Relaxed structures from a DFT study of an adlayer of atomic C on Si-terminated C49-TiSi2(021) (axes a < c < b)

They can include metastable forms and reference structures, such as a clean host or a free molecule. Learned potentials proposed many of the starting structures, and made any amorphous part.

A slab (CSi60Ti30), relaxed in rev-vdW-DF2 with the first 50 atoms held:
91
Lattice="11.7086 0 0 -1.6479 11.592 0 0 0 22.5" pbc="T T F"
Si 1.822 2.099 6
Si 10.859 4.418 6
Si 8.188 6.736 6
Si 5.517 9.055 6
Si 2.845 11.373 6
Si 8.806 2.053 6.371
Si 6.135 4.371 6.371
Si 3.464 6.689 6.371
Si 0.793 9.008 6.371
Si 9.83 11.326 6.371
Ti 7.108 0.096 7.026
Ti 4.437 2.414 7.026
Ti 1.766 4.732 7.026
Ti -0.906 7.051 7.026
Ti 8.132 9.369 7.026
Ti 11.299 2.226 7.299
Ti 8.627 4.544 7.299
Ti 5.956 6.863 7.299
Ti 3.285 9.181 7.299
Ti 0.614 11.499 7.299
Si 9.6 0.269 7.954
Si 6.929 2.587 7.954
Si 4.258 4.906 7.954
Si 1.586 7.224 7.954
Si -1.085 9.543 7.954
Si 4.876 0.222 8.325
Si 2.205 2.541 8.325
Si -0.466 4.859 8.325
Si 8.571 7.177 8.325
Si 5.9 9.496 8.325
Si 0.732 0.844 9.162
Si 9.77 3.162 9.162
Si 7.098 5.481 9.162
Si 4.427 7.799 9.162
Si 1.756 10.117 9.162
Si 7.717 0.797 9.533
Si 5.045 3.115 9.533
Si 2.374 5.434 9.533
Si -0.297 7.752 9.533
Si 8.74 10.07 9.533
Ti 3.347 1.158 10.188
Ti 0.676 3.477 10.188
Ti 9.713 5.795 10.188
Ti 7.042 8.114 10.188
Ti 4.371 10.432 10.188
Ti 10.209 0.97 10.461
Ti 7.538 3.289 10.461
Ti 4.866 5.607 10.461
Ti 2.195 7.926 10.461
Ti -0.476 10.244 10.461
Si 5.836 1.328 11.111
Si 3.174 3.653 11.135
Si 0.497 5.97 11.138
Si 9.535 8.288 11.138
Si 6.865 10.612 11.135
Si 1.142 1.32 11.512
Si 10.189 3.632 11.51
Si 7.504 5.962 11.51
Si 4.841 8.272 11.513
Si 2.173 10.598 11.51
Si 8.727 1.923 12.323
Si 6.018 4.274 12.323
Si 3.37 6.581 12.319
Si 0.706 8.908 12.325
Si 9.736 11.218 12.319
Si 3.922 1.832 12.795
Si 1.259 4.149 12.809
Si 10.3 6.472 12.82
Si 7.625 8.785 12.809
Si 4.957 11.096 12.795
Ti 3.243 9.134 13.333
Ti 0.573 11.451 13.333
Ti 11.262 2.195 13.351
Ti 8.59 4.501 13.366
Ti 5.93 6.822 13.352
Ti 6.45 2.036 13.564
Ti 3.804 4.383 13.619
Ti 1.129 6.694 13.61
Ti 10.164 9.015 13.61
Ti 7.498 11.339 13.618
Si 4.782 0.114 14.335
Si 2.152 2.464 14.359
Si -0.527 4.754 14.354
Si 8.475 7.102 14.354
Si 5.831 9.433 14.359
Si 3.544 6.814 14.629
Si 0.88 9.108 14.637
Si 9.942 11.423 14.629
Si 8.899 2.115 14.753
C 7.589 3.348 14.844
Si 6.184 4.471 14.753

A slab (C3Si60Ti30), relaxed in rev-vdW-DF2 with the first 50 atoms held:
93
Lattice="11.7086 0 0 -1.6479 11.592 0 0 0 22.5" pbc="T T F"
Si 1.822 2.099 6
Si 10.859 4.418 6
Si 8.188 6.736 6
Si 5.517 9.055 6
Si 2.845 11.373 6
Si 8.806 2.053 6.371
Si 6.135 4.371 6.371
Si 3.464 6.689 6.371
Si 0.793 9.008 6.371
Si 9.83 11.326 6.371
Ti 7.108 0.096 7.026
Ti 4.437 2.414 7.026
Ti 1.766 4.732 7.026
Ti -0.906 7.051 7.026
Ti 8.132 9.369 7.026
Ti 11.299 2.226 7.299
Ti 8.627 4.544 7.299
Ti 5.956 6.863 7.299
Ti 3.285 9.181 7.299
Ti 0.614 11.499 7.299
Si 9.6 0.269 7.954
Si 6.929 2.587 7.954
Si 4.258 4.906 7.954
Si 1.586 7.224 7.954
Si -1.085 9.543 7.954
Si 4.876 0.222 8.325
Si 2.205 2.541 8.325
Si -0.466 4.859 8.325
Si 8.571 7.177 8.325
Si 5.9 9.496 8.325
Si 0.732 0.844 9.162
Si 9.77 3.162 9.162
Si 7.098 5.481 9.162
Si 4.427 7.799 9.162
Si 1.756 10.117 9.162
Si 7.717 0.797 9.533
Si 5.045 3.115 9.533
Si 2.374 5.434 9.533
Si -0.297 7.752 9.533
Si 8.74 10.07 9.533
Ti 3.347 1.158 10.188
Ti 0.676 3.477 10.188
Ti 9.713 5.795 10.188
Ti 7.042 8.114 10.188
Ti 4.371 10.432 10.188
Ti 10.209 0.97 10.461
Ti 7.538 3.289 10.461
Ti 4.866 5.607 10.461
Ti 2.195 7.926 10.461
Ti -0.476 10.244 10.461
Si 3.173 3.658 11.126
Si 9.541 8.293 11.126
Si 5.838 1.332 11.153
Si 0.495 5.967 11.159
Si 6.863 10.604 11.153
Si 1.145 1.327 11.502
Si 10.16 3.612 11.482
Si 7.519 5.957 11.502
Si 4.815 8.247 11.474
Si 2.144 10.565 11.473
Si 8.695 1.924 12.345
Si 6.052 4.266 12.323
Si 3.344 6.558 12.327
Si 0.679 8.87 12.327
Si 9.738 11.229 12.323
Si 3.922 1.847 12.785
Si 1.287 4.163 12.796
Si 10.306 6.497 12.796
Si 7.643 8.78 12.785
Si 4.974 11.127 12.782
Ti 11.265 2.228 13.364
Ti 8.634 4.511 13.364
Ti 5.922 6.849 13.358
Ti 3.286 9.182 13.384
Ti 0.604 11.464 13.358
Ti 6.454 2.082 13.609
Ti 3.822 4.373 13.585
Ti 1.142 6.712 13.612
Ti 10.158 9.036 13.585
Ti 7.519 11.32 13.609
Si 2.138 2.467 14.331
Si 8.507 7.101 14.331
Si 4.849 0.24 14.506
Si -0.471 4.854 14.509
Si 5.921 9.471 14.506
Si 6.237 4.476 14.646
Si 9.919 11.441 14.646
C 10.079 3.519 14.721
C 4.744 8.148 14.684
C 2.057 10.48 14.683
Si 8.9 2.16 14.777
Si 3.544 6.805 14.769
Si 0.896 9.103 14.769

A slab (C3Si60Ti30), relaxed in rev-vdW-DF2 with the first 50 atoms held:
93
Lattice="11.7086 0 0 -1.6479 11.592 0 0 0 22.5" pbc="T T F"
Si 1.822 2.099 6
Si 10.859 4.418 6
Si 8.188 6.736 6
Si 5.517 9.055 6
Si 2.845 11.373 6
Si 8.806 2.053 6.371
Si 6.135 4.371 6.371
Si 3.464 6.689 6.371
Si 0.793 9.008 6.371
Si 9.83 11.326 6.371
Ti 7.108 0.096 7.026
Ti 4.437 2.414 7.026
Ti 1.766 4.732 7.026
Ti -0.906 7.051 7.026
Ti 8.132 9.369 7.026
Ti 11.299 2.226 7.299
Ti 8.627 4.544 7.299
Ti 5.956 6.863 7.299
Ti 3.285 9.181 7.299
Ti 0.614 11.499 7.299
Si 9.6 0.269 7.954
Si 6.929 2.587 7.954
Si 4.258 4.906 7.954
Si 1.586 7.224 7.954
Si -1.085 9.543 7.954
Si 4.876 0.222 8.325
Si 2.205 2.541 8.325
Si -0.466 4.859 8.325
Si 8.571 7.177 8.325
Si 5.9 9.496 8.325
Si 0.732 0.844 9.162
Si 9.77 3.162 9.162
Si 7.098 5.481 9.162
Si 4.427 7.799 9.162
Si 1.756 10.117 9.162
Si 7.717 0.797 9.533
Si 5.045 3.115 9.533
Si 2.374 5.434 9.533
Si -0.297 7.752 9.533
Si 8.74 10.07 9.533
Ti 3.347 1.158 10.188
Ti 0.676 3.477 10.188
Ti 9.713 5.795 10.188
Ti 7.042 8.114 10.188
Ti 4.371 10.432 10.188
Ti 10.209 0.97 10.46
Ti 7.538 3.289 10.46
Ti 4.866 5.607 10.46
Ti 2.195 7.926 10.46
Ti -0.476 10.244 10.46
Si 0.502 5.975 11.13
Si 9.538 8.294 11.131
Si 5.838 1.331 11.151
Si 3.165 3.65 11.153
Si 6.864 10.601 11.153
Si 1.118 1.297 11.473
Si 10.185 3.647 11.51
Si 7.519 5.958 11.509
Si 4.822 8.244 11.473
Si 2.143 10.564 11.465
Si 8.722 1.955 12.331
Si 6.05 4.273 12.331
Si 3.355 6.55 12.326
Si 0.673 8.87 12.318
Si 9.706 11.199 12.325
Si 3.936 1.847 12.778
Si 1.259 4.182 12.796
Si 10.307 6.48 12.801
Si 7.658 8.791 12.795
Si 4.969 11.113 12.778
Ti 11.307 2.204 13.362
Ti 8.597 4.51 13.359
Ti 5.935 6.867 13.363
Ti 3.282 9.165 13.378
Ti 0.598 11.494 13.378
Ti 6.472 2.061 13.61
Ti 3.818 4.378 13.604
Ti 1.141 6.714 13.585
Ti 10.181 9.03 13.585
Ti 7.492 11.351 13.605
Si -0.555 4.816 14.345
Si 8.54 7.085 14.345
Si 4.872 0.217 14.504
Si 2.177 2.562 14.505
Si 5.923 9.472 14.505
Si 8.912 2.154 14.65
Si 6.221 4.49 14.649
C 1.025 1.214 14.688
C 4.751 8.142 14.688
C 2.06 10.469 14.654
Si 3.543 6.805 14.768
Si 0.879 9.108 14.764
Si 9.933 11.421 14.768

A slab (C3Si60Ti30), relaxed in rev-vdW-DF2 with the first 50 atoms held:
93
Lattice="11.7086 0 0 -1.6479 11.592 0 0 0 22.5" pbc="T T F"
Si 1.822 2.099 6
Si 10.859 4.418 6
Si 8.188 6.736 6
Si 5.517 9.055 6
Si 2.845 11.373 6
Si 8.806 2.053 6.371
Si 6.135 4.371 6.371
Si 3.464 6.689 6.371
Si 0.793 9.008 6.371
Si 9.83 11.326 6.371
Ti 7.108 0.096 7.026
Ti 4.437 2.414 7.026
Ti 1.766 4.732 7.026
Ti -0.906 7.051 7.026
Ti 8.132 9.369 7.026
Ti 11.299 2.226 7.299
Ti 8.627 4.544 7.299
Ti 5.956 6.863 7.299
Ti 3.285 9.181 7.299
Ti 0.614 11.499 7.299
Si 9.6 0.269 7.954
Si 6.929 2.587 7.954
Si 4.258 4.906 7.954
Si 1.586 7.224 7.954
Si -1.085 9.543 7.954
Si 4.876 0.222 8.325
Si 2.205 2.541 8.325
Si -0.466 4.859 8.325
Si 8.571 7.177 8.325
Si 5.9 9.496 8.325
Si 0.732 0.844 9.162
Si 9.77 3.162 9.162
Si 7.098 5.481 9.162
Si 4.427 7.799 9.162
Si 1.756 10.117 9.162
Si 7.717 0.797 9.533
Si 5.045 3.115 9.533
Si 2.374 5.434 9.533
Si -0.297 7.752 9.533
Si 8.74 10.07 9.533
Ti 3.347 1.158 10.188
Ti 0.676 3.477 10.188
Ti 9.713 5.795 10.188
Ti 7.042 8.114 10.188
Ti 4.371 10.432 10.188
Ti 10.209 0.97 10.46
Ti 7.538 3.289 10.46
Ti 4.866 5.607 10.46
Ti 2.195 7.926 10.46
Ti -0.476 10.244 10.46
Si 3.168 3.65 11.1
Si 9.533 8.289 11.137
Si 6.864 10.604 11.137
Si 5.838 1.332 11.158
Si 0.497 5.968 11.158
Si 1.153 1.329 11.506
Si 10.155 3.609 11.482
Si 7.527 5.962 11.515
Si 4.843 8.292 11.515
Si 2.144 10.561 11.482
Si 8.687 1.917 12.334
Si 6.083 4.26 12.339
Si 3.361 6.623 12.339
Si 0.676 8.87 12.334
Si 9.749 11.233 12.327
Si 3.929 1.84 12.776
Si 1.269 4.149 12.775
Si 10.309 6.489 12.807
Si 7.624 8.784 12.816
Si 4.974 11.12 12.807
Ti 11.258 2.217 13.361
Ti 8.644 4.517 13.366
Ti 5.914 6.814 13.384
Ti 3.256 9.194 13.366
Ti 0.61 11.458 13.361
Ti 3.793 4.371 13.519
Ti 6.48 2.086 13.615
Ti 1.153 6.709 13.615
Ti 10.15 9.036 13.587
Ti 7.517 11.322 13.587
Si 2.14 2.466 14.326
Si 8.493 7.088 14.338
Si 5.822 9.407 14.338
Si 4.857 0.242 14.527
Si -0.443 4.842 14.527
C 10.085 3.52 14.715
C 2.065 10.481 14.715
Si 9.924 11.435 14.65
Si 8.922 2.142 14.762
Si 6.186 4.389 14.797
Si 3.473 6.742 14.797
Si 0.864 9.136 14.762
C 4.905 5.652 14.875

A slab (C3Si60Ti30), relaxed in rev-vdW-DF2 with the first 50 atoms held:
93
Lattice="11.7086 0 0 -1.6479 11.592 0 0 0 22.5" pbc="T T F"
Si 1.822 2.099 6
Si 10.859 4.418 6
Si 8.188 6.736 6
Si 5.517 9.055 6
Si 2.845 11.373 6
Si 8.806 2.053 6.371
Si 6.135 4.371 6.371
Si 3.464 6.689 6.371
Si 0.793 9.008 6.371
Si 9.83 11.326 6.371
Ti 7.108 0.096 7.026
Ti 4.437 2.414 7.026
Ti 1.766 4.732 7.026
Ti -0.906 7.051 7.026
Ti 8.132 9.369 7.026
Ti 11.299 2.226 7.299
Ti 8.627 4.544 7.299
Ti 5.956 6.863 7.299
Ti 3.285 9.181 7.299
Ti 0.614 11.499 7.299
Si 9.6 0.269 7.954
Si 6.929 2.587 7.954
Si 4.258 4.906 7.954
Si 1.586 7.224 7.954
Si -1.085 9.543 7.954
Si 4.876 0.222 8.325
Si 2.205 2.541 8.325
Si -0.466 4.859 8.325
Si 8.571 7.177 8.325
Si 5.9 9.496 8.325
Si 0.732 0.844 9.162
Si 9.77 3.162 9.162
Si 7.098 5.481 9.162
Si 4.427 7.799 9.162
Si 1.756 10.117 9.162
Si 7.717 0.797 9.533
Si 5.045 3.115 9.533
Si 2.374 5.434 9.533
Si -0.297 7.752 9.533
Si 8.74 10.07 9.533
Ti 3.347 1.158 10.188
Ti 0.676 3.477 10.188
Ti 9.713 5.795 10.188
Ti 7.042 8.114 10.188
Ti 4.371 10.432 10.188
Ti 10.209 0.97 10.461
Ti 7.538 3.289 10.461
Ti 4.866 5.607 10.461
Ti 2.195 7.926 10.461
Ti -0.476 10.244 10.461
Si 5.83 1.323 11.128
Si 3.174 3.657 11.131
Si 0.493 5.972 11.138
Si 9.536 8.285 11.133
Si 6.862 10.603 11.151
Si 1.138 1.325 11.509
Si 10.194 3.636 11.513
Si 7.513 5.962 11.509
Si 4.814 8.244 11.473
Si 2.144 10.565 11.468
Si 8.741 1.933 12.339
Si 6.025 4.279 12.32
Si 3.341 6.55 12.326
Si 0.676 8.875 12.324
Si 9.732 11.218 12.311
Si 3.913 1.856 12.776
Si 1.264 4.167 12.808
Si 10.309 6.481 12.826
Si 7.637 8.789 12.793
Si 4.974 11.104 12.765
Ti 5.927 6.869 13.35
Ti 0.616 11.458 13.344
Ti 11.276 2.204 13.371
Ti 8.599 4.51 13.378
Ti 3.277 9.175 13.378
Ti 6.446 2.048 13.57
Ti 3.824 4.391 13.602
Ti 1.138 6.716 13.588
Ti 10.165 9.032 13.586
Ti 7.516 11.335 13.615
Si 2.127 2.502 14.346
Si 8.495 7.091 14.335
Si -0.521 4.762 14.354
Si 4.834 0.234 14.499
Si 5.916 9.485 14.526
Si 9.954 11.415 14.626
C 4.734 8.159 14.677
C 2.045 10.476 14.68
Si 8.89 2.107 14.773
C 7.581 3.351 14.844
Si 6.154 4.457 14.759
Si 3.518 6.829 14.768
Si 0.892 9.095 14.773

A slab (C5Si60Ti30), relaxed in rev-vdW-DF2 with the first 50 atoms held:
95
Lattice="11.7086 0 0 -1.6479 11.592 0 0 0 22.5" pbc="T T F"
Si 1.822 2.099 6
Si 10.859 4.418 6
Si 8.188 6.736 6
Si 5.517 9.055 6
Si 2.845 11.373 6
Si 8.806 2.053 6.371
Si 6.135 4.371 6.371
Si 3.464 6.689 6.371
Si 0.793 9.008 6.371
Si 9.83 11.326 6.371
Ti 7.108 0.096 7.026
Ti 4.437 2.414 7.026
Ti 1.766 4.732 7.026
Ti -0.906 7.051 7.026
Ti 8.132 9.369 7.026
Ti 11.299 2.226 7.299
Ti 8.627 4.544 7.299
Ti 5.956 6.863 7.299
Ti 3.285 9.181 7.299
Ti 0.614 11.499 7.299
Si 9.6 0.269 7.954
Si 6.929 2.587 7.954
Si 4.258 4.906 7.954
Si 1.586 7.224 7.954
Si -1.085 9.543 7.954
Si 4.876 0.222 8.325
Si 2.205 2.541 8.325
Si -0.466 4.859 8.325
Si 8.571 7.177 8.325
Si 5.9 9.496 8.325
Si 0.732 0.844 9.162
Si 9.77 3.162 9.162
Si 7.098 5.481 9.162
Si 4.427 7.799 9.162
Si 1.756 10.117 9.162
Si 7.717 0.797 9.533
Si 5.045 3.115 9.533
Si 2.374 5.434 9.533
Si -0.297 7.752 9.533
Si 8.74 10.07 9.533
Ti 3.347 1.158 10.188
Ti 0.676 3.477 10.188
Ti 9.713 5.795 10.188
Ti 7.042 8.114 10.188
Ti 4.371 10.432 10.188
Ti 10.209 0.97 10.461
Ti 7.538 3.289 10.461
Ti 4.866 5.607 10.461
Ti 2.195 7.926 10.461
Ti -0.476 10.244 10.461
Si 5.842 1.335 11.149
Si 3.171 3.653 11.149
Si 0.499 5.972 11.149
Si 9.537 8.29 11.149
Si 6.865 10.609 11.149
Si 1.126 1.297 11.462
Si 10.163 3.616 11.462
Si 7.492 5.934 11.461
Si 4.821 8.252 11.461
Si 2.149 10.571 11.462
Si 8.699 1.929 12.318
Si 6.028 4.247 12.318
Si 3.357 6.566 12.318
Si 0.685 8.884 12.318
Si 9.723 11.203 12.318
Si 3.956 1.86 12.79
Si 1.285 4.179 12.79
Si 10.322 6.497 12.79
Si 7.651 8.815 12.79
Si 4.98 11.134 12.79
Ti 11.315 2.244 13.38
Ti 8.643 4.562 13.38
Ti 5.972 6.881 13.38
Ti 3.3 9.199 13.38
Ti 0.629 11.518 13.38
Ti 6.502 2.095 13.595
Ti 3.831 4.414 13.595
Ti 1.159 6.732 13.595
Ti 10.197 9.051 13.595
Ti 7.526 11.369 13.595
Si 4.89 0.238 14.5
Si 2.219 2.557 14.5
Si -0.452 4.875 14.5
Si 8.585 7.193 14.5
Si 5.914 9.512 14.5
C 1.057 1.217 14.671
C 10.094 3.536 14.671
C 7.423 5.854 14.671
C 4.751 8.173 14.671
C 2.08 10.491 14.671
Si 8.915 2.177 14.756
Si 6.243 4.495 14.756
Si 3.572 6.814 14.756
Si 0.9 9.132 14.756
Si 9.938 11.45 14.756

A slab (C5Si60Ti30), relaxed in rev-vdW-DF2 with the first 50 atoms held:
95
Lattice="11.7086 0 0 -1.6479 11.592 0 0 0 22.5" pbc="T T F"
Si 1.822 2.099 6
Si 10.859 4.418 6
Si 8.188 6.736 6
Si 5.517 9.055 6
Si 2.845 11.373 6
Si 8.806 2.053 6.371
Si 6.135 4.371 6.371
Si 3.464 6.689 6.371
Si 0.793 9.008 6.371
Si 9.83 11.326 6.371
Ti 7.108 0.096 7.026
Ti 4.437 2.414 7.026
Ti 1.766 4.732 7.026
Ti -0.906 7.051 7.026
Ti 8.132 9.369 7.026
Ti 11.299 2.226 7.299
Ti 8.627 4.544 7.299
Ti 5.956 6.863 7.299
Ti 3.285 9.181 7.299
Ti 0.614 11.499 7.299
Si 9.6 0.269 7.954
Si 6.929 2.587 7.954
Si 4.258 4.906 7.954
Si 1.586 7.224 7.954
Si -1.085 9.543 7.954
Si 4.876 0.222 8.325
Si 2.205 2.541 8.325
Si -0.466 4.859 8.325
Si 8.571 7.177 8.325
Si 5.9 9.496 8.325
Si 0.732 0.844 9.162
Si 9.77 3.162 9.162
Si 7.098 5.481 9.162
Si 4.427 7.799 9.162
Si 1.756 10.117 9.162
Si 7.717 0.797 9.533
Si 5.045 3.115 9.533
Si 2.374 5.434 9.533
Si -0.297 7.752 9.533
Si 8.74 10.07 9.533
Ti 3.347 1.158 10.188
Ti 0.676 3.477 10.188
Ti 9.713 5.795 10.188
Ti 7.042 8.114 10.188
Ti 4.371 10.432 10.188
Ti 10.209 0.97 10.46
Ti 7.538 3.289 10.46
Ti 4.866 5.607 10.46
Ti 2.195 7.926 10.46
Ti -0.476 10.244 10.46
Si 5.835 1.305 11.145
Si 0.507 5.967 11.137
Si 9.557 8.271 11.142
Si 6.829 10.673 11.116
Si 3.169 3.644 11.151
Si 1.112 1.291 11.47
Si 10.199 3.636 11.496
Si 7.515 5.93 11.501
Si 4.827 8.232 11.486
Si 2.12 10.559 11.46
Si 8.743 1.951 12.333
Si 6.029 4.286 12.341
Si 3.354 6.543 12.318
Si 0.62 8.859 12.326
Si 9.701 11.18 12.333
Si 7.684 8.925 12.553
Si 3.928 1.841 12.77
Si 1.29 4.163 12.799
Si 10.328 6.471 12.774
Si 4.982 11.082 12.779
Ti 11.32 2.223 13.361
Ti 8.63 4.456 13.392
Ti 6.032 6.905 13.406
Ti 3.239 9.149 13.373
Ti 0.585 11.487 13.368
Ti 6.46 2.042 13.561
Ti 3.843 4.399 13.61
Ti 1.173 6.718 13.589
Ti 10.07 9.002 13.643
Ti 7.479 11.402 13.573
Si -0.512 4.777 14.33
C 7.693 8.179 14.281
Si 4.869 0.186 14.514
Si 2.207 2.543 14.524
Si 8.769 6.727 14.637
C 4.763 8.258 14.63
C 2.023 10.465 14.637
C 1.034 1.21 14.685
Si 3.611 6.841 14.741
Si 6.242 9.325 14.745
Si 8.874 2.064 14.79
Si 6.168 4.448 14.796
Si 0.842 9.097 14.765
Si 9.938 11.42 14.776
C 7.576 3.315 14.874

A slab (C6Si60Ti30), relaxed in rev-vdW-DF2 with the first 50 atoms held:
96
Lattice="11.7086 0 0 -1.6479 11.592 0 0 0 22.5" pbc="T T F"
Si 1.822 2.099 6
Si 10.859 4.418 6
Si 8.188 6.736 6
Si 5.517 9.055 6
Si 2.845 11.373 6
Si 8.806 2.053 6.371
Si 6.135 4.371 6.371
Si 3.464 6.689 6.371
Si 0.793 9.008 6.371
Si 9.83 11.326 6.371
Ti 7.108 0.096 7.026
Ti 4.437 2.414 7.026
Ti 1.766 4.732 7.026
Ti -0.906 7.051 7.026
Ti 8.132 9.369 7.026
Ti 11.299 2.226 7.299
Ti 8.627 4.544 7.299
Ti 5.956 6.863 7.299
Ti 3.285 9.181 7.299
Ti 0.614 11.499 7.299
Si 9.6 0.269 7.954
Si 6.929 2.587 7.954
Si 4.258 4.906 7.954
Si 1.586 7.224 7.954
Si -1.085 9.543 7.954
Si 4.876 0.222 8.325
Si 2.205 2.541 8.325
Si -0.466 4.859 8.325
Si 8.571 7.177 8.325
Si 5.9 9.496 8.325
Si 0.732 0.844 9.162
Si 9.77 3.162 9.162
Si 7.098 5.481 9.162
Si 4.427 7.799 9.162
Si 1.756 10.117 9.162
Si 7.717 0.797 9.533
Si 5.045 3.115 9.533
Si 2.374 5.434 9.533
Si -0.297 7.752 9.533
Si 8.74 10.07 9.533
Ti 3.347 1.158 10.188
Ti 0.676 3.477 10.188
Ti 9.713 5.795 10.188
Ti 7.042 8.114 10.188
Ti 4.371 10.432 10.188
Ti 10.209 0.97 10.46
Ti 7.538 3.289 10.46
Ti 4.866 5.607 10.46
Ti 2.195 7.926 10.46
Ti -0.476 10.244 10.46
Si 3.156 3.636 11.101
Si 9.535 8.289 11.148
Si 6.864 10.607 11.148
Si 5.851 1.34 11.151
Si 0.503 5.981 11.151
Si 1.125 1.296 11.461
Si 10.164 3.607 11.457
Si 7.478 5.935 11.478
Si 4.823 8.239 11.478
Si 2.141 10.571 11.457
Si 8.693 1.919 12.315
Si 6.045 4.222 12.318
Si 3.329 6.579 12.318
Si 0.676 8.877 12.315
Si 9.719 11.198 12.317
Si 3.952 1.84 12.77
Si 1.266 4.172 12.77
Si 10.345 6.496 12.8
Si 7.645 8.808 12.799
Si 4.976 11.156 12.8
Ti 11.306 2.239 13.372
Ti 8.678 4.571 13.375
Ti 3.304 9.236 13.375
Ti 0.625 11.509 13.372
Ti 3.82 4.401 13.536
Ti 5.94 6.844 13.478
Ti 6.508 2.134 13.605
Ti 1.196 6.744 13.605
Ti 10.192 9.047 13.591
Ti 7.522 11.364 13.591
Si 4.875 0.274 14.53
Si 2.212 2.549 14.48
Si -0.415 4.865 14.53
Si 8.597 7.208 14.499
Si 5.926 9.526 14.499
C 1.053 1.214 14.666
C 10.105 3.537 14.662
C 7.492 5.814 14.652
C 4.702 8.236 14.652
C 2.079 10.502 14.662
Si 8.926 2.174 14.754
Si 0.896 9.143 14.754
Si 9.936 11.449 14.756
Si 6.261 4.491 14.983
Si 3.565 6.83 14.983
C 4.654 5.363 15.074

A slab (C6Si60Ti30), relaxed in rev-vdW-DF2 with the first 50 atoms held:
96
Lattice="11.7086 0 0 -1.6479 11.592 0 0 0 22.5" pbc="T T F"
Si 1.822 2.099 6
Si 10.859 4.418 6
Si 8.188 6.736 6
Si 5.517 9.055 6
Si 2.845 11.373 6
Si 8.806 2.053 6.371
Si 6.135 4.371 6.371
Si 3.464 6.689 6.371
Si 0.793 9.008 6.371
Si 9.83 11.326 6.371
Ti 7.108 0.096 7.026
Ti 4.437 2.414 7.026
Ti 1.766 4.732 7.026
Ti -0.906 7.051 7.026
Ti 8.132 9.369 7.026
Ti 11.299 2.226 7.299
Ti 8.627 4.544 7.299
Ti 5.956 6.863 7.299
Ti 3.285 9.181 7.299
Ti 0.614 11.499 7.299
Si 9.6 0.269 7.954
Si 6.929 2.587 7.954
Si 4.258 4.906 7.954
Si 1.586 7.224 7.954
Si -1.085 9.543 7.954
Si 4.876 0.222 8.325
Si 2.205 2.541 8.325
Si -0.466 4.859 8.325
Si 8.571 7.177 8.325
Si 5.9 9.496 8.325
Si 0.732 0.844 9.162
Si 9.77 3.162 9.162
Si 7.098 5.481 9.162
Si 4.427 7.799 9.162
Si 1.756 10.117 9.162
Si 7.717 0.797 9.533
Si 5.045 3.115 9.533
Si 2.374 5.434 9.533
Si -0.297 7.752 9.533
Si 8.74 10.07 9.533
Ti 3.347 1.158 10.188
Ti 0.676 3.477 10.188
Ti 9.713 5.795 10.188
Ti 7.042 8.114 10.188
Ti 4.371 10.432 10.188
Ti 10.209 0.97 10.461
Ti 7.538 3.289 10.461
Ti 4.866 5.607 10.461
Ti 2.195 7.926 10.461
Ti -0.476 10.244 10.461
Si 0.581 5.938 11.134
Si 9.493 8.366 11.135
Si 5.837 1.329 11.154
Si 3.159 3.651 11.165
Si 6.865 10.596 11.165
Si 1.117 1.289 11.465
Si 10.149 3.622 11.479
Si 7.5 5.921 11.479
Si 4.814 8.242 11.465
Si 2.147 10.568 11.461
Si 8.701 1.939 12.336
Si 6.038 4.251 12.336
Si 3.336 6.553 12.326
Si 0.677 8.875 12.33
Si 9.713 11.18 12.326
Si 10.42 6.609 12.397
Si 3.949 1.865 12.791
Si 4.986 11.128 12.791
Si 1.232 4.2 12.867
Si 7.68 8.766 12.867
Ti 11.285 2.235 13.393
Ti 5.966 6.849 13.394
Ti 3.284 9.178 13.38
Ti 0.61 11.498 13.38
Ti 8.74 4.672 13.524
Ti 6.494 2.087 13.612
Ti 3.825 4.404 13.601
Ti 1.1 6.733 13.636
Ti 10.206 8.994 13.637
Ti 7.516 11.361 13.601
C 10.184 6.337 14.161
Si 4.886 0.235 14.497
Si 2.185 2.556 14.515
Si 5.919 9.478 14.515
C 1.049 1.187 14.652
C 4.721 8.162 14.652
C 2.082 10.492 14.674
Si 8.89 2.155 14.779
C 10.113 3.479 14.755
Si 6.228 4.467 14.778
Si -0.455 4.865 14.79
C 7.365 5.865 14.755
Si 3.55 6.785 14.761
Si 8.578 7.189 14.788
Si 0.905 9.137 14.801
Si 9.912 11.425 14.761
